Relaxed structures: R3m InSe(0001) on Cmme Pb2OClF(001)

8 cells of InSe(0001) on 3 of Pb2OClF(001), with [10-10] along [1-10]; the film is strained by −1.0% and −3.4% in the plane and +1.6% along its normal. The learned potential PET-MAD placed the film on the substrate, for up to three pairs of terminations. DFT then relaxed up to 6 Å on each side of the interface, with the rest of the substrate held and the rest of the film rigid, and the same atoms of each slab alone.

The interface (24 Cl, 24 F, 48 In, 24 O, 48 Pb and 48 Se atoms), relaxed in r2SCAN+rVV10:
216
Lattice="-2.8633 6.2337 0 -14.3164 -6.2337 0 0 0 60.48" pbc="T T F"
F -15.717 -0.018 6.581
F -9.99 -0.018 6.581
F -4.263 -0.018 6.581
Pb -11.574 -4.95 7.976
Pb -11.325 -1.282 7.976
Pb -5.599 -1.283 7.976
Pb -8.711 1.283 7.976
Pb -2.984 1.283 7.976
Pb -2.736 4.951 7.976
Cl -14.315 -3.114 8.104
Cl -8.589 -3.114 8.104
Cl -5.725 3.12 8.104
O -12.885 0 9.168
O -7.158 0 9.168
O -1.432 0 9.168
O -15.748 0.002 9.329
O -10.021 0.002 9.329
O -4.294 0.002 9.329
Pb -14.366 -4.932 10.544
Cl -11.447 -3.104 10.517
Pb -14.267 -1.303 10.543
Pb -8.541 -1.303 10.543
Pb -11.502 1.301 10.544
Pb -5.776 1.301 10.544
Cl -8.584 3.129 10.517
Cl -2.858 3.129 10.517
Pb -5.678 4.931 10.543
F -15.748 0 12.164
F -12.885 0 12.164
F -10.022 0 12.164
F -7.158 0 12.164
F -4.295 0 12.164
F -1.432 0 12.164
Pb -11.453 -4.931 13.759
Cl -14.316 -3.117 13.752
Cl -8.59 -3.117 13.752
Pb -11.453 -1.303 13.759
Pb -5.727 -1.303 13.759
Pb -8.59 1.303 13.759
Pb -2.863 1.303 13.759
Cl -5.727 3.117 13.752
Pb -2.863 4.931 13.759
O -15.748 0 15.031
O -12.885 0 15.031
O -10.022 0 15.031
O -7.158 0 15.031
O -4.295 0 15.031
O -1.432 0 15.031
Pb -14.316 -4.931 16.303
Cl -11.453 -3.117 16.311
Pb -14.316 -1.303 16.303
Pb -8.59 -1.303 16.303
Pb -11.453 1.303 16.303
Pb -5.726 1.303 16.303
Cl -8.59 3.117 16.311
Cl -2.863 3.117 16.311
Pb -5.726 4.931 16.303
F -15.748 0 17.898
F -12.885 0 17.898
F -10.022 0 17.898
F -7.158 0 17.898
F -4.295 0 17.898
F -1.432 0 17.898
Pb -11.453 -4.931 19.494
Cl -14.316 -3.117 19.486
Cl -8.59 -3.117 19.486
Pb -11.453 -1.303 19.494
Pb -5.727 -1.303 19.494
Pb -8.59 1.303 19.494
Pb -2.863 1.303 19.494
Cl -5.727 3.117 19.486
Pb -2.863 4.931 19.494
O -15.748 0 20.766
O -12.885 0 20.766
O -10.022 0 20.766
O -7.158 0 20.766
O -4.295 0 20.766
O -1.432 0 20.766
Pb -14.316 -4.931 22.038
Cl -11.453 -3.117 22.045
Pb -14.316 -1.303 22.038
Pb -8.59 -1.303 22.038
Pb -11.453 1.303 22.038
Pb -5.726 1.303 22.038
Cl -8.59 3.117 22.045
Cl -2.863 3.117 22.045
Pb -5.726 4.931 22.038
F -15.748 0 23.633
F -12.885 0 23.633
F -10.022 0 23.633
F -7.158 0 23.633
F -4.295 0 23.633
F -1.432 0 23.633
Pb -11.476 -4.936 25.223
Cl -14.313 -3.094 25.213
Pb -5.667 -1.308 25.245
Pb -2.905 1.311 25.243
Pb -2.833 4.943 25.213
Pb -11.412 -1.317 25.258
Pb -8.645 1.286 25.259
Cl -5.711 3.213 25.298
Cl -8.6 -3.178 25.36
O -1.428 0.03 26.444
O -12.886 -0.023 26.459
O -7.166 -0.019 26.455
O -15.746 0.013 26.58
O -10.023 -0.011 26.617
O -4.29 -0.016 26.6
Cl -11.45 -3.044 27.7
Cl -2.894 3.026 27.66
Cl -8.583 3.061 27.694
Pb -14.356 -4.944 27.787
Pb -14.276 -1.275 27.798
Pb -8.464 -1.297 27.807
Pb -11.612 1.272 27.806
Pb -5.816 1.261 27.787
Pb -5.53 4.93 27.777
F -3.681 5.844 29.04
F -13.379 0.328 29.103
F -6.918 -0.189 29.164
Se -13.187 -5.517 31.318
Se -9.607 -3.931 31.348
Se -6.044 -2.417 31.313
Se -9.307 -0.056 31.322
Se -2.085 3.043 31.311
Se -12.83 -1.666 31.358
Se -2.525 -0.841 31.4
Se -5.668 1.548 31.385
In -7.015 -0.348 32.587
In -13.79 0.428 32.611
In -3.069 5.107 32.608
In -14.167 -3.482 32.671
In -10.584 -1.899 32.688
In -3.418 1.257 32.69
In -10.228 2.014 32.667
In -6.704 3.567 32.708
In -14.172 -3.472 35.444
In -7.013 -0.349 35.403
In -13.813 0.432 35.414
In -10.23 1.987 35.442
In -3.072 5.106 35.414
In -10.59 -1.907 35.457
In -3.431 1.213 35.453
In -6.659 3.544 35.46
Se -13.204 -5.525 36.752
Se -9.625 -3.966 36.752
Se -6.046 -2.408 36.752
Se -12.846 -1.629 36.752
Se -2.467 -0.849 36.752
Se -9.267 -0.07 36.752
Se -5.688 1.488 36.752
Se -2.109 3.047 36.752
Se -11.889 -3.7 39.901
Se -8.309 -2.142 39.901
Se -15.11 -1.362 39.901
Se -4.73 -0.583 39.901
Se -11.531 0.196 39.901
Se -1.151 0.975 39.901
Se -7.952 1.755 39.901
Se -4.372 3.313 39.901
In -13.21 -5.535 41.218
In -9.631 -3.977 41.218
In -6.052 -2.418 41.218
In -12.853 -1.639 41.218
In -2.473 -0.86 41.218
In -9.273 -0.081 41.218
In -5.694 1.478 41.218
In -2.115 3.036 41.218
In -13.213 -5.541 44.002
In -9.634 -3.982 44.002
In -6.055 -2.424 44.002
In -12.855 -1.645 44.002
In -2.476 -0.866 44.002
In -9.276 -0.086 44.002
In -5.697 1.472 44.002
In -2.118 3.031 44.002
Se -11.892 -3.706 45.321
Se -8.313 -2.148 45.321
Se -15.113 -1.369 45.321
Se -4.734 -0.59 45.321
Se -11.534 0.19 45.321
Se -1.155 0.969 45.321
Se -7.955 1.748 45.321
Se -4.376 3.306 45.321
Se -14.155 -3.44 48.47
Se -10.576 -1.882 48.47
Se -6.997 -0.323 48.47
Se -13.797 0.456 48.47
Se -3.418 1.235 48.47
Se -10.218 2.014 48.47
Se -6.639 3.573 48.47
Se -3.06 5.131 48.47
In -11.898 -3.717 49.788
In -8.319 -2.159 49.788
In -15.119 -1.379 49.788
In -4.74 -0.6 49.788
In -11.54 0.179 49.788
In -1.161 0.958 49.788
In -7.961 1.737 49.788
In -4.382 3.296 49.788
In -11.888 -3.716 52.576
In -8.309 -2.158 52.576
In -15.109 -1.379 52.576
In -4.73 -0.6 52.576
In -11.53 0.18 52.576
In -1.151 0.959 52.576
In -7.951 1.738 52.576
In -4.372 3.296 52.576
Se -14.142 -3.438 53.895
Se -10.563 -1.879 53.895
Se -6.984 -0.321 53.895
Se -13.785 0.458 53.895
Se -3.405 1.238 53.895
Se -10.205 2.017 53.895
Se -6.626 3.575 53.895
Se -3.047 5.134 53.895

The strained slab of R3m InSe(0001) alone (48 In and 48 Se atoms), relaxed in r2SCAN+rVV10:
96
Lattice="-2.8633 6.2337 0 -14.3164 -6.2337 0 0 0 35.84" pbc="T T F"
Se -13.195 -5.535 6.639
Se -9.616 -3.978 6.639
Se -6.037 -2.419 6.639
Se -12.837 -1.64 6.639
Se -2.457 -0.861 6.639
Se -9.258 -0.081 6.639
Se -5.678 1.476 6.64
Se -2.101 3.035 6.639
In -14.161 -3.476 7.959
In -10.582 -1.919 7.959
In -7.002 -0.361 7.959
In -13.803 0.418 7.96
In -3.424 1.198 7.959
In -10.224 1.977 7.96
In -6.644 3.536 7.959
In -3.065 5.094 7.959
In -14.17 -3.477 10.743
In -10.591 -1.919 10.743
In -7.011 -0.36 10.743
In -13.812 0.418 10.744
In -3.433 1.198 10.743
In -10.232 1.977 10.743
In -6.653 3.536 10.743
In -3.075 5.094 10.744
Se -13.205 -5.535 12.058
Se -9.626 -3.977 12.058
Se -6.047 -2.418 12.058
Se -12.847 -1.639 12.058
Se -2.467 -0.86 12.058
Se -9.268 -0.081 12.058
Se -5.689 1.478 12.058
Se -2.11 3.036 12.058
Se -11.889 -3.71 15.207
Se -8.31 -2.152 15.207
Se -15.11 -1.373 15.207
Se -4.731 -0.593 15.207
Se -11.531 0.186 15.207
Se -1.152 0.965 15.207
Se -7.952 1.744 15.207
Se -4.373 3.303 15.207
In -13.211 -5.545 16.524
In -9.632 -3.987 16.524
In -6.053 -2.429 16.524
In -12.853 -1.649 16.524
In -2.474 -0.87 16.524
In -9.274 -0.091 16.524
In -5.695 1.467 16.524
In -2.116 3.026 16.524
In -13.214 -5.551 19.308
In -9.635 -3.993 19.308
In -6.056 -2.434 19.308
In -12.856 -1.655 19.308
In -2.477 -0.876 19.308
In -9.277 -0.097 19.308
In -5.698 1.462 19.308
In -2.119 3.02 19.308
Se -11.892 -3.717 20.627
Se -8.313 -2.158 20.627
Se -15.114 -1.379 20.627
Se -4.734 -0.6 20.627
Se -11.534 0.179 20.627
Se -1.155 0.958 20.627
Se -7.955 1.738 20.627
Se -4.376 3.296 20.627
Se -14.156 -3.451 23.776
Se -10.577 -1.892 23.776
Se -6.998 -0.334 23.776
Se -13.798 0.445 23.776
Se -3.418 1.225 23.776
Se -10.219 2.004 23.776
Se -6.64 3.562 23.776
Se -3.061 5.121 23.776
In -11.899 -3.727 25.094
In -8.319 -2.169 25.094
In -15.12 -1.39 25.094
In -4.74 -0.611 25.094
In -11.541 0.169 25.094
In -1.161 0.948 25.094
In -7.962 1.727 25.094
In -4.382 3.286 25.094
In -11.888 -3.727 27.882
In -8.309 -2.168 27.882
In -15.11 -1.389 27.882
In -4.73 -0.61 27.882
In -11.531 0.169 27.882
In -1.151 0.948 27.882
In -7.951 1.728 27.882
In -4.372 3.286 27.882
Se -14.143 -3.448 29.201
Se -10.564 -1.89 29.201
Se -6.985 -0.331 29.201
Se -13.785 0.448 29.201
Se -3.405 1.227 29.201
Se -10.206 2.006 29.201
Se -6.627 3.565 29.201
Se -3.048 5.123 29.201
